Relaxed surfaces of Cs3Ga2AsSe3 (Pnma)

Miller indices refer to the conventional cell with roughly a = 8.0 Å, b = 11.9 Å, c = 13.1 Å. A slab's termination, or an adsorbate's site, needn't be the most stable one. Unless it was free, the lattice is the bulk crystal's, which may come from another functional.

A (101) slab (8 As, 24 Cs, 16 Ga and 24 Se atoms), relaxed in r2SCAN+rVV10:
72
Lattice="11.99 0 0 0 15.2018 0 0 0 29.1204" pbc="T T F"
Cs 0.84 3.245 8.576
Cs 5.155 3.245 8.576
Cs 2.997 12.215 8.553
As 2.997 0.433 8.95
As 2.997 8.57 9.343
Cs 6.669 10.107 9.547
Cs 11.316 10.107 9.547
Se 8.992 13.254 9.472
Se 6.684 6.422 9.611
Se 11.301 6.422 9.611
Cs 8.992 3.702 9.851
Ga 1.517 7.031 10.456
Ga 4.478 7.031 10.456
Se 2.997 5.051 10.689
Ga 1.512 0.086 10.821
Ga 4.483 0.086 10.821
Se 6.701 1.08 10.991
Se 11.284 1.08 10.991
Se 0.728 12.943 11.331
Se 5.267 12.943 11.331
Ga 7.535 13.894 11.337
Ga 10.45 13.894 11.337
Se 8.992 8.934 11.812
Ga 7.517 6.947 11.907
Ga 10.468 6.947 11.907
Cs 2.997 10.427 12.435
Se 2.997 0.802 12.671
Se 0.67 7.58 12.78
Se 5.325 7.58 12.78
As 8.992 5.371 12.986
Cs 0.809 3.736 13.147
Cs 5.186 3.736 13.147
As 8.992 13.532 13.232
Cs 8.992 1.892 13.638
Cs 6.789 10.671 14.267
Cs 11.196 10.671 14.267
Cs 0.794 14.38 14.853
Cs 5.201 14.38 14.853
Cs 2.997 7.957 15.483
As 2.997 11.519 15.888
Cs 6.804 6.113 15.973
Cs 11.181 6.113 15.973
As 2.997 4.479 16.134
Se 6.665 2.269 16.34
Se 11.32 2.269 16.34
Se 8.992 9.047 16.45
Cs 8.992 14.624 16.685
Ga 1.522 2.902 17.213
Ga 4.473 2.902 17.213
Se 2.997 0.915 17.309
Ga 1.54 11.156 17.783
Ga 4.455 11.156 17.783
Se 6.723 12.108 17.789
Se 11.262 12.108 17.789
Se 0.706 8.769 18.129
Se 5.289 8.769 18.129
Ga 7.507 9.763 18.3
Ga 10.478 9.763 18.3
Se 8.992 4.798 18.432
Ga 7.512 2.818 18.665
Ga 10.473 2.818 18.665
Cs 2.997 6.147 19.27
Se 0.689 3.427 19.509
Se 5.306 3.427 19.509
Se 2.997 11.797 19.649
Cs 0.674 14.944 19.573
Cs 5.321 14.944 19.573
As 8.992 1.279 19.778
As 8.992 9.416 20.171
Cs 6.835 6.604 20.544
Cs 11.15 6.604 20.544
Cs 8.992 12.836 20.568

A (011) slab (8 As, 24 Cs, 16 Ga and 24 Se atoms), relaxed in r2SCAN+rVV10:
72
Lattice="7.9052 0 0 0 17.6737 0 0 0 33.6636" pbc="T T F"
Cs 7.277 7.6 8.14
Cs 4.581 16.436 8.14
Se 3.008 1.843 8.584
Se 0.944 10.679 8.584
Cs 7.338 2.402 9.767
Ga 3.001 3.765 9.823
Cs 4.52 11.239 9.767
Ga 0.951 12.602 9.823
As 1.719 5.714 9.972
As 2.233 14.551 9.972
Se 5.186 7.902 11.047
Se 6.672 16.739 11.047
Ga 3.505 6.144 11.537
Ga 0.447 14.981 11.537
Se 4.631 3.936 11.601
Se 7.227 12.773 11.601
Cs 3.248 0.339 11.886
Cs 0.704 9.176 11.886
Cs 7.357 5.541 13.066
Cs 4.5 14.377 13.066
Se 0.527 2.063 13.264
Ga 4.672 8.759 13.285
Se 3.426 10.9 13.264
Ga 7.186 17.596 13.285
Se 3.031 6.931 13.815
Se 0.922 15.768 13.815
As 5.47 0.437 14.889
As 6.388 9.274 14.889
Cs 3.285 3.437 15.034
Cs 0.667 12.274 15.034
Ga 7.276 1.925 15.443
Ga 4.582 10.761 15.443
Se 6.87 4.101 16.46
Se 4.988 12.938 16.46
Cs 0.832 7.247 16.634
Cs 3.121 16.084 16.634
Cs 4.785 6.912 17.029
Cs 7.073 15.749 17.029
Se 1.036 1.222 17.203
Se 2.917 10.058 17.203
Ga 0.63 3.398 18.22
Ga 3.323 12.235 18.22
Cs 4.62 1.886 18.629
Cs 7.238 10.723 18.629
As 2.436 4.886 18.775
As 1.517 13.723 18.775
Se 6.984 7.229 19.849
Se 4.874 16.066 19.849
Se 7.379 3.26 20.4
Ga 0.72 5.401 20.379
Se 4.479 12.096 20.4
Ga 3.233 14.238 20.379
Cs 3.405 8.619 20.598
Cs 0.548 17.456 20.598
Cs 4.657 4.984 21.778
Cs 7.201 13.821 21.778
Se 3.274 1.387 22.062
Ga 7.458 8.015 22.127
Se 0.678 10.224 22.062
Ga 4.4 16.852 22.127
Se 1.234 6.258 22.617
Se 2.719 15.095 22.617
As 5.672 8.446 23.692
As 6.186 17.283 23.692
Ga 4.904 1.558 23.841
Ga 6.954 10.395 23.841
Cs 0.567 2.921 23.897
Cs 3.385 11.758 23.897
Se 4.897 3.48 25.08
Se 6.961 12.317 25.08
Cs 3.325 6.56 25.524
Cs 0.628 15.397 25.524

A (001) slab (4 As, 12 Cs, 8 Ga and 12 Se atoms), relaxed in r2SCAN+rVV10:
36
Lattice="7.9052 0 0 0 11.99 0 0 0 28.8722" pbc="T T F"
Cs 6.812 2.997 8.217
Se 3.368 8.992 9.213
Cs 0.788 6.669 9.605
Cs 0.788 11.316 9.605
Se 5.032 0.666 9.879
Se 5.032 5.329 9.879
As 1.608 2.997 10.634
Ga 4.579 7.529 10.767
Ga 4.579 10.456 10.767
Ga 3.342 1.532 11.492
Ga 3.342 4.463 11.492
As 6.366 8.992 11.471
Se 2.916 6.664 12.5
Se 2.916 11.321 12.5
Cs 7.219 0.843 13.004
Cs 7.219 5.152 13.004
Se 4.43 2.997 13.146
Cs 0.785 8.992 14.211
Cs 4.738 8.992 14.661
Se 0.477 2.997 15.727
Cs 3.266 0.843 15.869
Cs 3.266 5.152 15.869
Se 6.869 6.664 16.372
Se 6.869 11.321 16.372
Ga 7.294 1.532 17.38
Ga 7.294 4.463 17.38
As 2.413 8.992 17.401
Ga 0.626 7.529 18.105
Ga 0.626 10.456 18.105
As 5.56 2.997 18.239
Se 1.079 0.666 18.993
Se 1.079 5.329 18.993
Cs 4.741 6.669 19.267
Cs 4.741 11.316 19.267
Se 7.32 8.992 19.66
Cs 2.86 2.997 20.655

A (013) slab (12 As, 36 Cs, 24 Ga and 36 Se atoms), relaxed in r2SCAN+rVV10:
108
Lattice="7.9052 0 0 0 38.2418 0 0 0 27.4459" pbc="T T F"
Cs 3.037 7.774 8.08
Cs 0.916 26.895 8.08
Se 6.72 6.577 8.255
Se 5.138 25.698 8.255
As 2.271 4.199 8.351
As 1.681 23.32 8.351
Se 0.529 10.294 8.763
Se 3.423 29.415 8.763
Se 1.065 0.119 8.98
Se 2.887 19.24 8.98
Ga 1.026 2.435 9.179
Ga 2.927 21.556 9.179
Cs 4.632 1.543 9.428
Cs 0.641 16.575 9.385
Cs 7.226 20.664 9.428
Cs 3.312 35.696 9.385
Ga 0.46 5.302 9.527
Ga 3.492 24.423 9.527
Ga 7.206 8.388 9.756
Ga 4.651 27.509 9.756
Cs 3.187 12.205 9.893
Cs 0.766 31.326 9.893
Cs 4.718 16.424 9.975
Cs 7.139 35.545 9.975
Se 6.79 13.614 10.602
Se 5.068 32.735 10.602
Se 7.304 3.355 10.717
Ga 7.227 11.178 10.68
Se 4.553 22.475 10.717
Ga 4.631 30.299 10.68
As 5.434 9.587 10.908
As 6.423 28.708 10.908
Cs 4.561 5.553 11.101
Cs 7.296 24.674 11.101
Se 0.974 7.078 11.159
Se 2.978 26.199 11.159
As 2.304 15.413 12.243
Se 6.866 18.002 12.236
As 1.649 34.534 12.243
Se 4.992 37.123 12.236
Cs 0.606 0.427 12.517
Ga 0.516 13.79 12.493
Cs 3.347 19.548 12.517
Ga 3.437 32.911 12.493
Se 0.953 11.416 12.643
Se 2.999 30.537 12.643
Se 3.389 2.505 12.916
Se 0.564 21.626 12.916
Cs 3.102 8.666 13.511
Ga 0.597 16.561 13.52
Cs 0.851 27.787 13.511
Ga 3.355 35.682 13.52
Cs 4.64 12.575 13.6
Cs 7.218 31.696 13.6
Cs 0.687 4.597 13.846
Cs 3.265 23.718 13.846
Ga 4.55 0.611 13.926
Cs 7.054 8.506 13.934
Ga 7.308 19.732 13.926
Cs 4.804 27.627 13.934
Se 7.341 14.667 14.53
Se 4.517 33.788 14.53
Se 4.906 5.756 14.803
Se 6.952 24.877 14.803
Cs 4.558 16.745 14.929
Cs 7.3 35.866 14.929
Ga 4.468 3.382 14.953
Ga 7.389 22.503 14.953
As 6.257 1.759 15.203
Se 1.039 18.291 15.21
As 5.601 20.88 15.203
Se 2.913 37.411 15.21
Se 4.927 10.094 16.287
Cs 0.609 11.619 16.345
Se 6.931 29.215 16.287
Cs 3.344 30.74 16.345
As 1.482 7.585 16.538
As 2.471 26.706 16.538
Se 3.352 13.818 16.729
Se 0.601 32.938 16.729
Se 2.837 3.558 16.844
Ga 3.274 5.994 16.766
Se 1.115 22.679 16.844
Ga 0.679 25.115 16.766
Cs 0.766 0.748 17.471
Cs 3.187 19.869 17.471
Cs 7.14 4.967 17.553
Cs 4.718 24.088 17.553
Ga 3.254 8.784 17.69
Ga 0.699 27.905 17.69
Ga 4.413 11.87 17.919
Ga 7.445 30.991 17.919
Cs 0.679 15.629 18.018
Cs 3.273 34.75 18.018
Cs 4.593 0.597 18.061
Cs 7.264 19.718 18.061
Ga 4.978 14.737 18.267
Ga 6.88 33.858 18.267
Se 5.018 17.053 18.466
Se 6.84 36.173 18.466
Se 4.482 6.878 18.683
Se 7.376 25.999 18.683
As 6.224 12.973 19.095
As 5.634 32.094 19.095
Se 2.768 10.595 19.191
Se 1.185 29.716 19.191
Cs 6.99 9.398 19.366
Cs 4.868 28.519 19.366

A (110) slab (8 As, 24 Cs, 16 Ga and 24 Se atoms), relaxed in r2SCAN+rVV10 with the first 40 atoms held:
72
Lattice="12.9846 0 0 0 14.3615 0 0 0 32.1074" pbc="T T F"
As 6.189 7.066 12.417
Cs 11.198 9.861 12.657
Cs 1.787 11.896 12.85
As 6.796 0.33 13.091
Ga 6.899 9.268 13.087
Se 1.303 4.859 13.252
Cs 4.705 3.386 13.727
Cs 3 7.955 13.766
Se 1.993 0.876 13.92
Se 5.189 10.878 14.018
Ga 0.407 2.757 14.103
Ga 6.899 6.814 14.705
Se 11.682 13.054 14.79
Se 8.485 8.695 14.888
Cs 9.492 1.616 15.042
Cs 11.198 6.186 15.081
Se 7.795 4.712 15.556
Ga 0.407 0.303 15.721
As 0.304 9.242 15.717
Cs 8.279 12.037 15.957
Cs 4.705 14.072 16.15
As 12.681 2.505 16.391
Ga 12.578 11.444 16.386
Se 5.189 7.035 16.552
Cs 1.787 5.561 17.027
Cs 3.492 10.131 17.066
Se 4.499 3.052 17.22
Se 1.303 13.054 17.318
Ga 6.086 4.933 17.403
Ga 12.578 8.99 18.005
Se 7.795 0.869 18.09
Se 10.992 10.871 18.188
Cs 9.985 3.792 18.342
Cs 8.279 8.362 18.38
Se 11.682 6.888 18.856
Ga 6.086 2.479 19.021
As 6.189 11.418 19.017
Cs 11.198 14.212 19.257
Cs 1.787 1.886 19.45
As 6.796 4.681 19.69
As 0.344 5 9.205
Se 12.489 9.316 9.439
Cs 8.777 8.275 9.531
Ga 12.457 7.075 9.835
Cs 3.696 5.969 9.92
Se 5.15 2.789 10.145
Cs 1.749 1.727 10.321
Se 4.475 13.069 10.586
Ga 5.498 0.772 11.184
Ga 12.545 4.638 11.442
Cs 9.906 13.809 11.367
Se 7.863 10.952 11.583
Se 10.89 6.447 11.685
Cs 8.252 4.015 11.787
Se 11.676 2.494 12.293
Ga 6.073 12.474 12.373
Ga 6.912 13.635 19.734
Se 1.309 9.253 19.814
Cs 4.733 7.732 20.32
Se 2.095 5.3 20.422
Se 5.121 0.795 20.524
Ga 0.439 7.109 20.665
Cs 3.079 12.299 20.74
Ga 7.487 10.975 20.924
Se 8.51 13.04 21.522
Cs 11.236 10.02 21.786
Se 7.835 8.958 21.962
Cs 9.288 5.778 22.187
Ga 0.527 4.672 22.272
Cs 4.208 3.472 22.576
Se 0.496 2.431 22.668
As 12.641 6.747 22.902

A (111) slab (8 As, 24 Cs, 16 Ga and 24 Se atoms), relaxed in r2SCAN+rVV10 with the first 36 atoms held:
72
Lattice="14.3615 0 0 4.3514 14.5657 0 0 0 30.6761" pbc="T T F"
Ga 11.621 8.072 12.509
Cs 5.317 13.834 12.454
As 6.198 8.161 12.559
As 4.022 1.42 12.834
Ga 9.445 1.514 12.877
Se 12.186 14.133 12.933
Cs 4.911 4.874 13.077
Se 12.193 5.841 13.396
Ga 14.075 7.338 13.951
Se 10.01 9.174 14.113
Cs 3.142 9.737 14.073
Ga 11.899 0.78 14.32
Se 16.177 6.154 14.304
Cs 8.852 5.54 14.442
Cs 8.993 12.736 14.614
Cs 12.933 11.24 14.881
Se 10.018 2.112 15.202
Se 16.029 12.985 15.191
Se 14.001 1.194 15.485
Se 5.651 12.067 15.474
Cs 2.735 2.94 15.795
Cs 6.676 1.443 16.062
Cs 6.817 8.639 16.234
Se 13.853 8.026 16.372
Ga 18.131 13.399 16.356
Cs 12.527 4.442 16.603
Se 5.658 5.005 16.563
Ga 15.955 6.841 16.725
Se 3.475 8.338 17.281
Cs 10.758 9.305 17.599
Se 3.483 0.046 17.744
Ga 6.224 12.665 17.799
As 11.647 12.759 17.842
As 9.471 6.018 18.117
Cs 10.351 0.345 18.222
Ga 4.048 6.108 18.167
Cs 6.686 12.852 8.393
Se 5.642 0.482 9.547
Se 1.591 1.491 9.468
Cs 7.065 6.082 9.759
Se 4.074 11.131 10.314
Ga 3.587 1.229 10.535
Cs 11.012 4.291 10.473
Cs 11.274 11.432 10.594
Se 9.95 7.874 10.692
Ga 5.819 10.116 11.342
Se 7.93 11.294 11.345
Cs 15.335 12.332 11.487
Ga 6.24 1.1 11.855
Se 7.808 3.086 11.861
As 11.655 1.17 11.966
As 13.798 9.004 12.21
Ga 8.439 9.026 12.256
Cs 14.726 3.319 12.381
Cs 15.304 10.86 18.295
Ga 7.23 5.153 18.421
As 1.87 5.175 18.466
As 4.013 13.009 18.71
Se 7.86 11.093 18.816
Ga 9.429 13.08 18.821
Cs 14.695 1.847 19.189
Se 7.738 2.885 19.331
Ga 9.849 4.063 19.335
Se 5.719 6.305 19.984
Cs 4.395 2.747 20.082
Ga 12.082 12.95 20.141
Cs 4.657 9.888 20.203
Se 11.594 3.048 20.362
Cs 8.603 8.097 20.917
Se 10.027 13.697 21.129
Se 14.078 12.688 21.208
Cs 8.982 1.327 22.284

A (001) slab (4 As, 12 Cs, 8 Ga and 12 Se atoms), relaxed in r2SCAN+rVV10:
36
Lattice="7.9052 0 0 0 11.99 0 0 0 29.9719" pbc="T T F"
As 2.43 8.992 8.237
Ga 1.066 7.563 9.485
Ga 1.066 10.422 9.485
Se 1.012 0.64 10.06
Se 1.012 5.355 10.06
Cs 4.715 6.765 10.2
Cs 4.715 11.22 10.2
Se 7.374 8.992 10.672
Cs 3.229 2.997 11.38
Cs 7.129 2.997 11.929
Se 3.446 8.992 12.985
Cs 0.677 6.804 13.355
Cs 0.677 11.181 13.355
Se 4.992 0.685 13.655
Se 4.992 5.31 13.655
As 1.601 2.997 14.547
Ga 4.572 7.523 14.609
Ga 4.572 10.462 14.609
Ga 3.333 1.528 15.363
Ga 3.333 4.467 15.363
As 6.304 8.992 15.425
Se 2.913 6.68 16.317
Se 2.913 11.305 16.317
Cs 7.228 0.809 16.617
Cs 7.228 5.186 16.617
Se 4.46 2.997 16.987
Cs 0.776 8.992 18.043
Cs 4.676 8.992 18.592
Se 0.531 2.997 19.3
Cs 3.19 0.77 19.772
Cs 3.19 5.225 19.772
Se 6.893 6.635 19.912
Se 6.893 11.35 19.912
Ga 6.839 1.568 20.487
Ga 6.839 4.427 20.487
As 5.475 2.997 21.735

A (011) slab (8 As, 24 Cs, 16 Ga and 24 Se atoms), relaxed in r2SCAN+rVV10 with the first 32 atoms held:
72
Lattice="7.9052 0 0 0 17.6737 0 0 0 32.7435" pbc="T T F"
Se 2.898 1.935 12.34
Se 1.055 10.772 12.34
Ga 3.344 4.102 13.366
Ga 0.609 12.939 13.366
Cs 7.265 2.592 13.765
Cs 4.593 11.429 13.765
As 1.573 5.621 13.964
As 2.38 14.458 13.964
Se 5.008 7.917 14.977
Se 6.85 16.753 14.977
Se 4.532 3.933 15.522
Ga 3.344 6.096 15.525
Se 7.325 12.77 15.522
Ga 0.609 14.933 15.525
Cs 3.312 0.447 15.745
Cs 0.641 9.284 15.745
Cs 7.265 5.578 16.999
Cs 4.593 14.415 16.999
Se 0.58 2.092 17.222
Ga 4.561 8.766 17.218
Se 3.373 10.929 17.222
Ga 7.297 17.603 17.218
Se 2.898 6.946 17.767
Se 1.055 15.783 17.767
As 5.525 0.405 18.78
As 6.332 9.242 18.78
Cs 3.312 3.434 18.979
Cs 0.641 12.271 18.979
Ga 7.297 1.924 19.378
Ga 4.561 10.761 19.378
Se 6.85 4.091 20.403
Se 5.008 12.928 20.403
Cs 4.828 5.833 7.99
Cs 7.03 14.67 7.99
Se 3.247 2.442 8.434
Se 0.706 11.278 8.434
Se 0.36 7.141 8.578
Se 3.592 15.978 8.578
Ga 4.502 0.407 8.797
Ga 7.356 9.244 8.797
As 6.367 1.14 10.052
As 5.491 9.977 10.052
Cs 0.686 3.99 10.229
Cs 3.267 12.827 10.229
Ga 4.516 2.604 10.553
Ga 7.342 11.441 10.553
Cs 2.901 7.888 11.332
Cs 1.052 16.725 11.332
Se 4.914 4.813 11.496
Se 6.944 13.649 11.496
Cs 7.028 7.518 12.202
Cs 4.829 16.355 12.202
Cs 0.877 7.345 20.542
Cs 3.076 16.182 20.542
Se 0.961 1.213 21.247
Se 2.991 10.05 21.247
Cs 5.004 6.975 21.411
Cs 6.854 15.812 21.411
Ga 0.563 3.421 22.19
Ga 3.389 12.258 22.19
Cs 4.639 2.035 22.515
Cs 7.219 10.872 22.515
As 2.414 4.885 22.692
As 1.538 13.722 22.692
Ga 0.55 5.619 23.946
Ga 3.403 14.456 23.946
Se 7.545 7.722 24.166
Se 4.313 16.559 24.166
Se 7.199 3.584 24.309
Se 4.659 12.421 24.309
Cs 0.875 0.193 24.754
Cs 3.077 9.03 24.754

A (101) slab (12 As, 36 Cs, 24 Ga and 36 Se atoms), relaxed in r2SCAN+rVV10 with the first 42 atoms held:
108
Lattice="11.99 0 0 0 15.2018 0 0 0 35.8727" pbc="T T F"
Cs 8.992 1.965 13.653
Cs 6.791 10.666 14.178
Cs 11.194 10.666 14.178
Cs 0.796 14.385 14.942
Cs 5.199 14.385 14.942
Cs 2.997 7.884 15.467
As 2.997 11.448 15.746
Cs 6.791 6.118 16.037
Cs 11.194 6.118 16.037
As 2.997 4.366 16.062
Se 6.691 2.305 16.358
Se 11.294 2.305 16.358
Se 8.992 9.069 16.405
Cs 8.992 14.69 16.773
Ga 1.528 2.838 17.205
Ga 4.467 2.838 17.205
Se 2.997 0.865 17.395
Ga 1.528 11.134 17.628
Ga 4.467 11.134 17.628
Se 6.691 12.132 17.713
Se 11.294 12.132 17.713
Se 0.696 8.808 18.16
Se 5.299 8.808 18.16
Ga 7.523 9.806 18.245
Ga 10.462 9.806 18.245
Se 8.992 4.873 18.478
Ga 7.523 2.9 18.668
Ga 10.462 2.9 18.668
Cs 2.997 6.25 19.1
Se 0.696 3.433 19.515
Se 5.299 3.433 19.515
Se 2.997 11.871 19.468
As 8.992 1.372 19.811
Cs 0.796 14.822 19.836
Cs 5.199 14.822 19.836
As 8.992 9.492 20.127
Cs 8.992 13.056 20.405
Cs 6.791 6.555 20.93
Cs 11.194 6.555 20.93
Cs 0.796 10.274 21.695
Cs 5.199 10.274 21.695
Cs 2.997 3.773 22.22
Cs 0.834 3.231 8.576
Cs 5.161 3.231 8.576
Cs 2.997 12.233 8.58
As 2.997 0.44 8.991
As 2.997 8.535 9.293
Cs 6.663 10.116 9.514
Cs 11.322 10.116 9.514
Se 8.992 13.251 9.519
Se 6.69 6.417 9.604
Se 11.294 6.417 9.604
Cs 8.992 3.7 9.872
Ga 1.516 7.015 10.435
Ga 4.479 7.015 10.435
Se 2.997 5.039 10.684
Ga 1.513 0.087 10.863
Ga 4.482 0.087 10.863
Se 6.7 1.088 11.01
Se 11.285 1.088 11.01
Se 0.721 12.944 11.364
Se 5.274 12.944 11.364
Ga 7.536 13.909 11.382
Ga 10.448 13.909 11.382
Se 8.992 8.946 11.768
Ga 7.515 6.961 11.899
Ga 10.47 6.961 11.899
Cs 2.997 10.397 12.359
Se 2.997 0.794 12.715
Se 0.679 7.576 12.765
Se 5.316 7.576 12.765
As 8.992 5.408 13.005
Cs 0.795 3.738 13.138
Cs 5.2 3.738 13.138
As 8.992 13.581 13.287
As 2.997 7.359 22.586
Cs 6.79 2 22.735
Cs 11.195 2 22.735
As 2.997 0.33 22.868
Se 6.674 13.364 23.108
Se 11.311 13.364 23.108
Se 8.992 4.944 23.158
Cs 8.992 10.543 23.514
Ga 1.52 13.979 23.973
Ga 4.475 13.979 23.973
Se 2.997 11.994 24.105
Ga 1.541 7.031 24.491
Ga 4.453 7.031 24.491
Se 6.716 7.996 24.508
Se 11.269 7.996 24.508
Se 0.705 4.651 24.863
Se 5.29 4.651 24.863
Ga 7.508 5.651 25.01
Ga 10.477 5.651 25.01
Se 8.992 0.699 25.189
Ga 7.511 13.925 25.438
Ga 10.473 13.925 25.438
Cs 2.997 2.038 26.001
Se 0.695 14.523 26.268
Se 5.3 14.523 26.268
Se 2.997 7.689 26.353
Cs 0.668 10.824 26.359
Cs 5.327 10.824 26.359
As 8.992 12.405 26.58
As 8.992 5.298 26.882
Cs 6.829 2.507 27.297
Cs 11.156 2.507 27.297
Cs 8.992 8.707 27.293
